Relaxed structures: Cmcm YGe3(010) on Pmmn TaNi3(010)

5 cells of YGe3(010) on 4 of TaNi3(010), with [10-2] along [100]; the film is strained by +1.3% and −4.2% in the plane and +1.1% along its normal. The learned potential PET-MAD placed the film on the substrate, for up to three pairs of terminations. DFT then relaxed up to 6 Å on each side of the interface, with the rest of the substrate held and the rest of the film rigid, and the same atoms of each slab alone.

The interface (60 Ge, 60 Ni, 20 Ta and 20 Y atoms), relaxed in r2SCAN+rVV10:
160
Lattice="8.397 0 0 0 8.9857 0 0 0 46.08" pbc="T T F"
Ni 4.196 0.766 7.067
Ni 8.395 0.766 7.067
Ni 4.196 5.259 7.067
Ni 8.395 5.259 7.067
Ta 2.099 3.851 7.177
Ta 6.298 3.851 7.177
Ta 2.099 8.344 7.177
Ta 6.298 8.344 7.177
Ni 2.097 1.552 8.256
Ni 6.296 1.552 8.256
Ni 4.197 2.939 8.26
Ni 8.395 2.939 8.26
Ni 2.097 6.045 8.256
Ni 6.296 6.045 8.256
Ni 4.197 7.432 8.26
Ni 8.395 7.432 8.26
Ta 4.194 0.681 9.522
Ta 8.393 0.681 9.522
Ni 2.096 3.685 9.549
Ni 6.295 3.685 9.549
Ta 4.194 5.174 9.522
Ta 8.393 5.174 9.522
Ni 2.096 8.178 9.549
Ni 6.295 8.178 9.549
Ni 2.099 1.541 10.823
Ni 6.297 1.541 10.823
Ni -0.001 2.96 10.81
Ni 4.198 2.96 10.81
Ni 2.099 6.033 10.823
Ni 6.297 6.033 10.823
Ni -0.001 7.453 10.81
Ni 4.198 7.453 10.81
Ni 0 0.814 12.076
Ni 4.199 0.814 12.076
Ta 2.099 3.817 12.076
Ta 6.298 3.817 12.076
Ni 0 5.306 12.076
Ni 4.199 5.306 12.076
Ta 2.099 8.309 12.076
Ta 6.298 8.309 12.076
Ni 2.097 1.533 13.339
Ni 6.291 1.538 13.342
Ni 4.201 2.963 13.335
Ni 8.386 2.964 13.329
Ni 2.09 6.036 13.334
Ni 6.3 6.026 13.333
Ni 0.001 7.458 13.343
Ni 4.187 7.46 13.324
Ta 4.19 0.689 14.635
Ta 8.387 0.686 14.627
Ni 2.096 3.681 14.56
Ni 6.289 3.692 14.605
Ta 4.192 5.178 14.608
Ta 8.388 5.177 14.635
Ni 2.091 8.198 14.601
Ni 6.295 8.168 14.561
Ni 4.195 2.958 15.843
Ni 8.378 2.959 15.818
Ni 2.091 6.058 15.827
Ni 4.186 7.452 15.801
Ni 2.076 1.542 15.857
Ni 6.289 1.56 15.863
Ni 6.278 6.024 15.85
Ni 8.392 7.447 15.853
Ta 2.096 3.847 17.016
Ta 6.303 8.32 17.02
Ta 6.267 3.821 17.127
Ni 4.194 5.309 17.124
Ta 2.054 8.327 17.114
Ni 8.375 0.827 17.172
Ni 4.197 0.868 17.186
Ni 0 5.349 17.184
Ni 4.199 7.6 18.215
Ni 0.006 3.097 18.258
Ni 2.245 6.052 18.301
Ni 6.383 1.508 18.37
Ni 1.942 1.622 18.378
Ni 4.153 2.943 18.403
Ni 6.108 6.098 18.385
Ni 8.349 7.391 18.438
Ge 3.372 0.331 19.61
Ge 7.567 4.824 19.649
Ge 6.358 8.172 19.737
Ge 2.155 3.629 19.751
Ge 0.807 8.918 19.917
Ge 5.016 4.454 19.951
Ge 7.86 2.107 20.192
Ge 3.92 6.706 20.214
Ge 5.231 1.866 20.326
Ge 1.223 6.177 20.272
Y 1.36 1.596 22.344
Y 3.036 5.153 22.433
Y 8.044 7.06 22.396
Y 4.731 8.764 22.378
Y 6.416 3.407 22.502
Ge 7.242 0.712 23.41
Ge 3.863 2.475 23.39
Ge 0.521 4.308 23.409
Ge 5.556 6.096 23.394
Ge 2.192 7.894 23.394
Ge 5.555 1.604 24.982
Ge 2.196 3.401 24.982
Ge 7.234 5.198 24.982
Ge 3.876 6.995 24.982
Ge 0.517 8.792 24.982
Y 3.036 0.705 25.989
Y 8.074 2.502 25.989
Y 4.715 4.3 25.989
Y 1.356 6.097 25.989
Y 6.394 7.894 25.989
Ge 7.231 0.709 28.249
Ge 3.872 2.506 28.249
Ge 0.513 4.303 28.249
Ge 5.551 6.1 28.249
Ge 2.192 7.897 28.249
Ge 1.357 1.601 28.297
Ge 6.395 3.398 28.297
Ge 3.036 5.196 28.297
Ge 8.074 6.993 28.297
Ge 4.715 8.79 28.297
Ge 7.238 0.704 30.721
Ge 3.879 2.502 30.721
Ge 0.521 4.299 30.721
Ge 5.559 6.096 30.721
Ge 2.2 7.893 30.721
Ge 1.358 1.606 30.77
Ge 6.396 3.403 30.77
Ge 3.037 5.2 30.77
Ge 8.075 6.997 30.77
Ge 4.716 8.794 30.77
Y 5.555 1.604 33.03
Y 2.196 3.401 33.03
Y 7.235 5.198 33.03
Y 3.876 6.995 33.03
Y 0.517 8.792 33.03
Ge 3.036 0.705 34.037
Ge 8.074 2.502 34.037
Ge 4.716 4.299 34.037
Ge 1.357 6.096 34.037
Ge 6.395 7.893 34.037
Ge 1.356 1.6 35.627
Ge 6.395 3.397 35.627
Ge 3.036 5.194 35.627
Ge 8.074 6.991 35.627
Ge 4.715 8.788 35.627
Y 7.231 0.704 36.591
Y 3.872 2.501 36.591
Y 0.513 4.298 36.591
Y 5.551 6.095 36.591
Y 2.192 7.892 36.591
Ge 3.17 0.604 39.053
Ge 5.6 1.748 39.076
Ge 8.209 2.401 39.053
Ge 2.241 3.545 39.076
Ge 4.85 4.198 39.053
Ge 7.279 5.343 39.076
Ge 1.491 5.995 39.053
Ge 3.921 7.14 39.076
Ge 6.529 7.792 39.053
Ge 0.562 8.937 39.076

The strained slab of Cmcm YGe3(010) alone (60 Ge and 20 Y atoms), relaxed in r2SCAN+rVV10:
80
Lattice="8.397 0 0 0 8.9857 0 0 0 33.6" pbc="T T F"
Ge 4.587 5.08 6.922
Ge 4.422 7.507 6.876
Ge 0.977 5.851 7.095
Ge 3.293 0.676 7.19
Ge 2.5 3.812 7.17
Ge 7.748 2.689 7.324
Ge 0.713 8.252 7.297
Ge 5.665 1.547 7.356
Ge 6.639 8.26 7.457
Ge 7.061 5.022 7.557
Y 1.336 1.599 9.315
Y 2.919 5.278 9.793
Y 7.986 6.963 9.821
Y 4.71 8.822 9.809
Y 6.245 3.431 9.864
Ge 7.236 0.75 10.709
Ge 3.732 2.505 10.725
Ge 0.44 4.261 10.705
Ge 2.137 7.966 10.72
Ge 5.456 6.12 10.753
Ge 5.482 1.625 12.317
Ge 2.123 3.422 12.317
Ge 7.162 5.22 12.317
Ge 3.803 7.017 12.317
Ge 0.444 8.814 12.317
Y 2.963 0.727 13.323
Y 8.001 2.524 13.323
Y 4.642 4.321 13.323
Y 1.284 6.118 13.323
Y 6.322 7.915 13.323
Ge 7.158 0.73 15.583
Ge 1.284 1.623 15.632
Ge 3.799 2.527 15.583
Ge 6.322 3.42 15.632
Ge 0.441 4.325 15.583
Ge 2.963 5.217 15.632
Ge 5.479 6.122 15.583
Ge 8.002 7.014 15.632
Ge 2.12 7.919 15.583
Ge 4.643 8.811 15.632
Ge 7.166 0.726 18.056
Ge 1.285 1.627 18.104
Ge 3.807 2.523 18.056
Ge 6.323 3.424 18.104
Ge 0.448 4.32 18.056
Ge 2.964 5.222 18.104
Ge 5.486 6.117 18.056
Ge 8.003 7.019 18.104
Ge 2.127 7.915 18.056
Ge 4.644 8.816 18.104
Y 5.483 1.625 20.364
Y 2.124 3.422 20.364
Y 7.162 5.22 20.364
Y 3.803 7.017 20.364
Y 0.444 8.814 20.364
Ge 2.964 0.726 21.372
Ge 8.002 2.524 21.372
Ge 4.643 4.321 21.372
Ge 1.284 6.118 21.372
Ge 6.322 7.915 21.372
Ge 1.284 1.621 22.961
Ge 6.322 3.419 22.961
Ge 2.963 5.216 22.961
Ge 8.001 7.013 22.961
Ge 4.643 8.81 22.961
Y 7.158 0.725 23.925
Y 3.799 2.522 23.925
Y 0.44 4.32 23.925
Y 5.479 6.117 23.925
Y 2.12 7.914 23.925
Ge 3.098 0.625 26.387
Ge 5.527 1.77 26.411
Ge 8.136 2.423 26.387
Ge 2.169 3.567 26.411
Ge 4.777 4.22 26.387
Ge 7.207 5.364 26.411
Ge 1.418 6.017 26.387
Ge 3.848 7.161 26.411
Ge 6.457 7.814 26.387
Ge 0.489 8.958 26.411

The interface (60 Ge, 60 Ni, 20 Ta and 20 Y atoms), relaxed in r2SCAN+rVV10:
160
Lattice="8.397 0 0 0 8.9857 0 0 0 46.08" pbc="T T F"
Ni 0.002 2.906 6.697
Ni 4.201 2.906 6.697
Ni 0.002 7.399 6.697
Ni 4.201 7.399 6.697
Ni 0 0.746 7.626
Ni 4.199 0.746 7.626
Ni 0 5.239 7.626
Ni 4.199 5.239 7.626
Ta 2.102 3.84 7.754
Ta 6.3 3.84 7.754
Ta 2.102 8.333 7.754
Ta 6.3 8.333 7.754
Ni 2.1 1.55 8.902
Ni 6.299 1.55 8.902
Ni 2.1 6.043 8.902
Ni 6.299 6.043 8.902
Ni 0.001 2.914 9.017
Ni 4.2 2.914 9.017
Ni 0.001 7.407 9.017
Ni 4.2 7.407 9.017
Ta 4.197 0.677 10.175
Ta 8.396 0.677 10.175
Ni 2.098 3.688 10.199
Ni 6.296 3.688 10.199
Ta 4.197 5.169 10.175
Ta 8.396 5.169 10.175
Ni 2.098 8.181 10.199
Ni 6.296 8.181 10.199
Ni 2.099 1.536 11.467
Ni 6.298 1.536 11.467
Ni 0 2.959 11.468
Ni 4.198 2.959 11.468
Ni 2.099 6.029 11.467
Ni 6.298 6.029 11.467
Ni 0 7.452 11.468
Ni 4.198 7.452 11.468
Ni 0 0.814 12.724
Ni 4.199 0.814 12.724
Ta 2.099 3.817 12.724
Ta 6.298 3.817 12.724
Ni 0 5.306 12.724
Ni 4.199 5.306 12.724
Ta 2.099 8.309 12.724
Ta 6.298 8.309 12.724
Ni 2.105 1.537 14.005
Ni 6.29 1.539 13.967
Ni 0.004 2.968 13.98
Ni 4.197 2.955 13.984
Ni 2.094 6.029 13.962
Ni 6.3 6.029 14.006
Ni 8.392 7.445 13.982
Ni 4.205 7.458 13.99
Ta -0.001 0.672 15.245
Ni 2.094 3.681 15.237
Ni 6.302 3.719 15.218
Ni 2.106 8.205 15.203
Ni 6.288 8.169 15.243
Ta 4.196 0.676 15.304
Ta 4.202 5.172 15.254
Ta 8.39 5.172 15.293
Ni 6.279 1.563 16.445
Ni 2.077 6.043 16.434
Ni 2.122 1.562 16.541
Ni 0.002 2.933 16.469
Ni 4.192 2.956 16.471
Ni 4.202 7.424 16.514
Ni 8.383 7.444 16.472
Ni 6.322 6.052 16.561
Ni 8.392 0.785 17.746
Ta 6.312 3.724 17.708
Ta 2.072 3.959 17.71
Ta 2.106 8.201 17.663
Ta 6.25 8.455 17.72
Ni 4.209 5.281 17.765
Ni 4.176 0.845 17.951
Ni 8.384 5.322 17.958
Ni 4.197 3.148 18.914
Ni 8.344 7.666 18.915
Ge 2.033 1.565 19.045
Ni 8.328 2.798 19.01
Ge 6.276 6.077 19.118
Ni 4.129 7.229 19.14
Ge 7.598 0.698 20.146
Ge 3.376 5.058 20.116
Ge 5.156 8.955 20.232
Ge 0.927 4.416 20.277
Ge 2.127 7.959 20.272
Ge 6.327 3.316 20.362
Ge 3.861 2.001 20.801
Ge 8.249 6.583 20.817
Y 4.049 6.896 22.487
Y 5.808 1.394 22.811
Y 2.383 3.327 22.834
Y 0.694 8.625 22.786
Y 7.452 4.931 22.87
Ge 3.234 0.531 23.744
Ge 4.901 4.157 23.729
Ge 1.59 5.979 23.739
Ge 6.552 7.664 23.707
Ge 8.296 2.313 23.758
Ge 1.555 1.43 25.327
Ge 6.593 3.227 25.327
Ge 3.235 5.024 25.327
Ge 8.273 6.821 25.327
Ge 4.914 8.618 25.327
Y 7.433 0.532 26.334
Y 4.074 2.329 26.334
Y 0.715 4.126 26.334
Y 5.754 5.923 26.334
Y 2.395 7.72 26.334
Ge 3.231 0.535 28.594
Ge 5.754 1.428 28.642
Ge 8.269 2.332 28.594
Ge 2.395 3.225 28.642
Ge 4.91 4.129 28.594
Ge 7.433 5.022 28.642
Ge 1.552 5.926 28.594
Ge 4.074 6.819 28.642
Ge 6.59 7.723 28.594
Ge 0.716 8.616 28.642
Ge 3.239 0.531 31.066
Ge 5.755 1.432 31.114
Ge 8.277 2.328 31.066
Ge 2.396 3.229 31.114
Ge 4.918 4.125 31.066
Ge 7.434 5.026 31.114
Ge 1.559 5.922 31.066
Ge 4.075 6.823 31.114
Ge 6.597 7.719 31.066
Ge 0.717 8.621 31.114
Y 1.556 1.43 33.375
Y 6.594 3.227 33.375
Y 3.235 5.024 33.375
Y 8.273 6.821 33.375
Y 4.914 8.618 33.375
Ge 7.434 0.531 34.382
Ge 4.075 2.328 34.382
Ge 0.716 4.125 34.382
Ge 5.754 5.923 34.382
Ge 2.395 7.72 34.382
Ge 5.754 1.426 35.972
Ge 2.395 3.223 35.972
Ge 7.433 5.021 35.972
Ge 4.074 6.818 35.972
Ge 0.715 8.615 35.972
Y 3.231 0.53 36.936
Y 8.269 2.327 36.936
Y 4.91 4.124 36.936
Y 1.551 5.921 36.936
Y 6.59 7.719 36.936
Ge 7.568 0.43 39.398
Ge 1.6 1.575 39.421
Ge 4.209 2.227 39.398
Ge 6.639 3.372 39.421
Ge 0.85 4.024 39.398
Ge 3.28 5.169 39.421
Ge 5.888 5.822 39.398
Ge 8.318 6.966 39.421
Ge 2.529 7.619 39.398
Ge 4.959 8.763 39.421

The interface (60 Ge, 60 Ni, 20 Ta and 20 Y atoms), relaxed in r2SCAN+rVV10:
160
Lattice="8.397 0 0 0 8.9857 0 0 0 46.08" pbc="T T F"
Ni 2.099 1.518 6.912
Ni 6.298 1.518 6.912
Ni 4.195 2.921 6.894
Ni 8.394 2.921 6.894
Ni 2.099 6.011 6.912
Ni 6.298 6.011 6.912
Ni 4.195 7.414 6.894
Ni 8.394 7.414 6.894
Ni 2.098 3.682 7.959
Ni 6.296 3.682 7.959
Ni 2.098 8.175 7.959
Ni 6.296 8.175 7.959
Ta 0.001 0.685 8.053
Ta 4.2 0.685 8.053
Ta 0.001 5.178 8.053
Ta 4.2 5.178 8.053
Ni 2.099 1.536 9.333
Ni 6.297 1.536 9.333
Ni -0.001 2.965 9.32
Ni 4.198 2.965 9.32
Ni 2.099 6.028 9.333
Ni 6.297 6.028 9.333
Ni -0.001 7.457 9.32
Ni 4.198 7.457 9.32
Ta 2.098 3.814 10.524
Ta 6.296 3.814 10.524
Ta 2.098 8.307 10.524
Ta 6.296 8.307 10.524
Ni 4.197 0.811 10.554
Ni 8.395 0.811 10.554
Ni 4.197 5.304 10.554
Ni 8.395 5.304 10.554
Ni 2.099 1.537 11.805
Ni 6.298 1.537 11.805
Ni 0 2.956 11.809
Ni 4.199 2.956 11.809
Ni 2.099 6.03 11.805
Ni 6.298 6.03 11.805
Ni 0 7.449 11.809
Ni 4.199 7.449 11.809
Ni 2.094 8.179 13.049
Ta 4.199 0.68 13.067
Ta 8.387 0.683 13.089
Ni 2.098 3.696 13.058
Ni 6.301 3.678 13.071
Ta 4.202 5.175 13.074
Ta 8.396 5.171 13.067
Ni 6.296 8.183 13.069
Ni 2.087 1.545 14.298
Ni 4.197 2.968 14.314
Ni 8.394 2.964 14.345
Ni 2.103 6.034 14.334
Ni 6.295 6.031 14.324
Ni 4.207 7.455 14.324
Ni 8.38 7.456 14.331
Ni 6.295 1.547 14.363
Ta 2.09 8.309 15.547
Ni 4.199 0.814 15.554
Ni 8.373 0.819 15.625
Ta 2.105 3.824 15.6
Ta 6.301 3.816 15.625
Ni 0.016 5.312 15.558
Ni 4.193 5.308 15.588
Ta 6.288 8.327 15.625
Ni 2.066 1.548 16.766
Ni 4.193 2.942 16.803
Ni 6.297 6.057 16.806
Ni 4.198 7.449 16.844
Ni 0.028 2.947 16.9
Ni 2.106 6.036 16.909
Ni 8.366 7.469 16.855
Ni 6.295 1.538 16.953
Ta 4.048 0.704 18.034
Ta 8.346 5.211 18.008
Ni 2.075 8.211 18.021
Ni 2.173 3.668 18.133
Ta 4.294 5.169 18.104
Ta 0.067 0.71 18.205
Ni 6.369 3.718 18.174
Ni 6.191 8.214 18.201
Ge 6.314 1.677 19.44
Ge 2.286 6.346 19.476
Ge 0.751 2.959 19.858
Ge 4.964 7.157 20.045
Ge 7.532 7.847 20.059
Ge 3.332 3.595 20.233
Ge 1.826 8.943 20.173
Ge 5.78 4.632 20.277
Ge 0.116 5.474 20.549
Ge 4.133 1.158 20.577
Y 0.006 0.987 22.247
Y 6.71 6.391 22.604
Y 3.383 8.169 22.573
Y 5.004 2.836 22.651
Y 1.685 4.522 22.679
Ge 5.924 0.12 23.53
Ge 0.847 7.308 23.549
Ge 2.471 1.839 23.559
Ge 7.557 3.635 23.552
Ge 4.191 5.502 23.567
Ge 4.197 0.985 25.138
Ge 0.839 2.783 25.138
Ge 5.877 4.58 25.138
Ge 2.518 6.377 25.138
Ge 7.556 8.174 25.138
Y 1.678 0.087 26.145
Y 6.716 1.884 26.145
Y 3.358 3.681 26.145
Y 8.396 5.478 26.145
Y 5.037 7.276 26.145
Ge 5.873 0.09 28.404
Ge 2.514 1.888 28.404
Ge 7.553 3.685 28.404
Ge 4.194 5.482 28.404
Ge 0.835 7.279 28.404
Ge 8.396 0.983 28.453
Ge 5.037 2.78 28.453
Ge 1.679 4.577 28.453
Ge 6.717 6.374 28.453
Ge 3.358 8.172 28.453
Ge 5.881 0.086 30.877
Ge 0 0.988 30.925
Ge 2.522 1.883 30.877
Ge 5.038 2.785 30.925
Ge 7.56 3.68 30.877
Ge 1.68 4.582 30.925
Ge 4.202 5.478 30.877
Ge 6.718 6.379 30.925
Ge 0.843 7.275 30.877
Ge 3.359 8.176 30.925
Y 4.198 0.985 33.185
Y 0.839 2.783 33.185
Y 5.877 4.58 33.185
Y 2.518 6.377 33.185
Y 7.557 8.174 33.185
Ge 1.679 0.087 34.193
Ge 6.717 1.884 34.193
Ge 3.358 3.681 34.193
Ge 0 5.478 34.193
Ge 5.038 7.275 34.193
Ge 8.396 0.982 35.783
Ge 5.037 2.779 35.783
Ge 1.679 4.576 35.783
Ge 6.717 6.373 35.783
Ge 3.358 8.17 35.783
Y 5.873 0.086 36.747
Y 2.514 1.883 36.747
Y 7.553 3.68 36.747
Y 4.194 5.477 36.747
Y 0.835 7.274 36.747
Ge 4.243 1.13 39.232
Ge 6.851 1.783 39.208
Ge 0.884 2.927 39.232
Ge 3.492 3.58 39.208
Ge 5.922 4.724 39.232
Ge 0.134 5.377 39.208
Ge 2.563 6.521 39.232
Ge 5.172 7.174 39.208
Ge 7.602 8.319 39.232
Ge 1.813 8.971 39.208
